Relaxed structures: K4HBr3

In K4HBr3, every Br atom was replaced by F or I. Each began in the structure of K4HBr3, and the atoms and the lattice relaxed within its symmetry.

K4HBr3 (P4/mmm), relaxed in PBEsol (VASP):
{"group": "P4/mmm", "cell": {"a": 4.562, "c": 12.738}, "sites": [["Br", "1c", 0.5, 0.5, 0], ["Br", "2g", 0, 0, 0.2538], ["H", "1d", 0.5, 0.5, 0.5], ["K", "1a", 0, 0, 0], ["K", "1b", 0, 0, 0.5], ["K", "2h", 0.5, 0.5, 0.2664]]}

K4HI3 (P4/mmm), held on the lattice of K4HBr3, relaxed in PBEsol (VASP):
{"group": "P4/mmm", "cell": {"a": 4.562, "c": 12.738}, "sites": [["H", "1d", 0.5, 0.5, 0.5], ["I", "1c", 0.5, 0.5, 0], ["I", "2g", 0, 0, 0.251], ["K", "1a", 0, 0, 0], ["K", "1b", 0, 0, 0.5], ["K", "2h", 0.5, 0.5, 0.2823]]}
